Relaxed structures: P63/mmc ScTe(10-10) on Im-3m W(110)

2 cells of ScTe(10-10) on 16 of W(110), with [1-210] along [1-1-5]; the film is strained by +2.2% and −2.3% in the plane and +0.2% along its normal. The learned potential PET-MAD placed the film on the substrate, for up to three pairs of terminations. DFT then relaxed up to 6 Å on each side of the interface, with the rest of the substrate held and the rest of the film rigid, and the same atoms of each slab alone.

The interface (32 Sc, 32 Te and 96 W atoms), relaxed in r2SCAN+rVV10:
160
Lattice="-6.3832 -5.1584 0 9.1188 -10.3168 0 0 0 43.2" pbc="T T F"
W 3.648 -14.183 7.586
W 0.001 -11.604 7.586
W 2.737 -11.604 7.586
W 5.472 -11.604 7.586
W -0.911 -9.024 7.586
W 1.825 -9.024 7.586
W 4.56 -9.024 7.586
W 7.296 -9.024 7.586
W -4.558 -6.445 7.586
W -1.823 -6.445 7.586
W 0.913 -6.445 7.586
W 3.648 -6.445 7.586
W -2.735 -3.866 7.586
W 0.001 -3.866 7.586
W 2.737 -3.866 7.586
W -0.911 -1.287 7.586
W 1.825 -12.895 9.737
W 4.561 -12.895 9.737
W -1.823 -10.315 9.737
W 0.913 -10.315 9.737
W 3.649 -10.315 9.737
W 6.384 -10.315 9.737
W -2.734 -7.736 9.737
W 0.001 -7.736 9.737
W 2.737 -7.736 9.737
W 5.473 -7.736 9.737
W -6.382 -5.157 9.737
W -3.646 -5.157 9.737
W -0.911 -5.157 9.737
W 1.825 -5.157 9.737
W -1.822 -2.578 9.737
W 0.913 -2.578 9.737
W 3.647 -14.185 11.965
W 0 -11.606 11.965
W 2.736 -11.606 11.965
W 5.471 -11.606 11.965
W -0.912 -9.027 11.965
W 1.824 -9.027 11.965
W 4.559 -9.027 11.965
W 7.295 -9.027 11.965
W -4.559 -6.448 11.965
W -1.824 -6.448 11.965
W 0.912 -6.448 11.965
W 3.647 -6.448 11.965
W -2.736 -3.869 11.965
W 0 -3.869 11.965
W 2.736 -3.869 11.965
W -0.912 -1.29 11.965
W 1.828 -12.901 14.21
W 4.558 -12.898 14.22
W -1.827 -10.306 14.203
W 0.913 -10.316 14.207
W 3.648 -10.325 14.205
W 6.387 -10.327 14.205
W -2.734 -7.733 14.217
W -0.004 -7.728 14.209
W 2.731 -7.734 14.197
W 5.475 -7.744 14.197
W -6.376 -5.16 14.211
W -3.646 -5.158 14.212
W -0.92 -5.154 14.213
W 1.818 -5.15 14.204
W -1.824 -2.58 14.211
W 0.907 -2.575 14.208
W -0.01 -11.604 16.424
W 1.828 -9.026 16.43
W 4.553 -9.046 16.413
W 7.303 -9.04 16.429
W 0.899 -6.445 16.43
W 3.662 -6.428 16.403
W 2.734 -3.846 16.443
W 3.657 -14.193 16.464
W 2.734 -11.601 16.464
W 5.464 -11.616 16.469
W -0.911 -9.027 16.466
W -4.558 -6.444 16.467
W -1.82 -6.437 16.479
W -2.736 -3.87 16.475
W -0.011 -3.86 16.461
W -0.906 -1.298 16.459
W 2.763 -7.709 18.542
W 1.826 -12.977 18.603
W 6.406 -10.319 18.629
W 5.498 -7.766 18.569
W -3.642 -5.153 18.647
W 1.806 -5.122 18.59
W -1.832 -2.577 18.642
W 0.914 -2.583 18.649
W 0.011 -0.027 18.647
W 4.547 -12.887 18.695
W 0.887 -10.348 18.69
W 3.659 -10.332 18.699
W -2.743 -7.74 18.691
W 0.025 -7.682 18.653
W -0.917 -5.139 18.692
W 4.488 -5.111 18.663
Te 2.034 -8.921 20.845
Te -0.707 -11.499 20.881
Sc 2.426 -11.792 21.041
Sc 5.002 -9.227 21.092
Sc -0.972 -8.62 21.141
Sc 2.522 -6.006 21.163
Te 7.787 -8.951 22.587
Te -0.195 -6.136 22.566
Te 2.873 -3.474 22.602
Te 4.761 -11.622 22.722
Te 3.781 -7.536 23.799
Te 0.576 -10.094 23.93
Sc -2.689 -6.324 24.03
Sc 0.377 -3.794 24.05
Sc 3.893 -13.948 24.063
Sc 7.274 -11.287 24.091
Sc 3.373 -10.164 25.018
Sc 6.593 -7.59 25.026
Sc 1.001 -7.467 25.01
Sc 4.191 -4.902 24.993
Te -2.375 -3.663 25.131
Te 0.877 -1.119 25.142
Te 2.856 -12.654 26.306
Te 6.036 -10.078 26.296
Te -1.649 -7.579 26.302
Te 1.547 -4.991 26.297
Sc 5.567 -12.638 27.48
Sc 8.759 -10.059 27.48
Te 2.196 -8.826 27.458
Te 5.388 -6.247 27.458
Sc -1.169 -5.015 27.482
Sc 2.023 -2.436 27.482
Sc 1.793 -11.463 28.658
Sc 4.985 -8.883 28.658
Sc -0.59 -8.768 28.66
Sc 2.602 -6.189 28.66
Te -3.955 -4.957 28.683
Te -0.764 -2.378 28.683
Te 4.486 -11.43 29.774
Te 7.677 -8.851 29.774
Te -0.093 -6.221 29.774
Te 3.099 -3.642 29.774
Sc 3.864 -13.832 31.131
Sc 7.056 -11.252 31.131
Te 0.601 -10.112 31.108
Te 3.793 -7.533 31.108
Sc -2.662 -6.403 31.131
Sc 0.53 -3.824 31.131
Sc 3.468 -10.249 32.046
Sc 6.659 -7.67 32.046
Te -2.361 -3.669 32
Te 0.83 -1.09 32
Sc 0.925 -7.391 32.051
Sc 4.117 -4.812 32.051
Te 2.763 -12.528 33.614
Te 5.955 -9.949 33.614
Te -1.56 -7.692 33.617
Te 1.631 -5.113 33.617
Sc 5.672 -12.745 34.255
Sc 8.863 -10.166 34.255
Sc -1.277 -4.899 34.267
Sc 1.914 -2.319 34.267
Te -3.957 -4.952 35.632
Te -0.765 -2.373 35.632

The strained slab of P63/mmc ScTe(10-10) alone (32 Sc and 32 Te atoms), relaxed in r2SCAN+rVV10:
64
Lattice="-6.3832 -5.1584 0 9.1188 -10.3168 0 0 0 28.8" pbc="T T F"
Te 2.191 -8.81 6.819
Te 5.383 -6.231 6.82
Sc 1.677 -11.338 8.168
Sc -0.487 -8.862 8.17
Sc 4.868 -8.759 8.168
Sc 2.706 -6.282 8.17
Te 4.586 -11.557 8.818
Te 7.777 -8.977 8.818
Te -0.203 -6.064 8.816
Te 2.988 -3.484 8.816
Sc 3.851 -13.814 10.378
Sc 7.043 -11.235 10.378
Te 0.595 -10.102 10.438
Te 3.787 -7.523 10.438
Sc -2.659 -6.387 10.378
Sc 0.533 -3.808 10.378
Sc 3.455 -10.253 11.313
Sc 6.647 -7.673 11.314
Sc 0.926 -7.371 11.311
Sc 4.118 -4.791 11.31
Te -2.367 -3.653 11.392
Te 0.825 -1.073 11.392
Te 2.846 -12.653 12.671
Te 6.037 -10.073 12.671
Te -1.655 -7.551 12.671
Te 1.537 -4.972 12.671
Sc 5.56 -12.625 13.819
Sc 8.752 -10.045 13.819
Te 2.189 -8.812 13.798
Te 5.381 -6.233 13.798
Sc -1.176 -5.002 13.821
Sc 2.016 -2.422 13.821
Sc 1.786 -11.449 14.998
Sc 4.978 -8.87 14.998
Sc -0.597 -8.755 14.999
Sc 2.595 -6.176 14.999
Te -3.962 -4.944 15.023
Te -0.771 -2.365 15.023
Te 4.479 -11.417 16.114
Te 7.67 -8.837 16.114
Te -0.099 -6.207 16.114
Te 3.092 -3.628 16.114
Te 0.594 -10.098 17.447
Te 3.786 -7.519 17.447
Sc 3.857 -13.818 17.47
Sc 7.049 -11.239 17.47
Sc -2.668 -6.389 17.47
Sc 0.523 -3.81 17.47
Te -2.368 -3.655 18.339
Te 0.824 -1.076 18.339
Sc 3.461 -10.236 18.385
Sc 6.653 -7.656 18.385
Sc 0.918 -7.378 18.39
Sc 4.11 -4.799 18.39
Te 2.756 -12.515 19.954
Te 5.948 -9.936 19.954
Te -1.567 -7.678 19.956
Te 1.624 -5.099 19.956
Sc 5.665 -12.731 20.594
Sc 8.856 -10.152 20.594
Sc -1.284 -4.885 20.607
Sc 1.908 -2.306 20.607
Te -3.964 -4.939 21.971
Te -0.772 -2.36 21.971
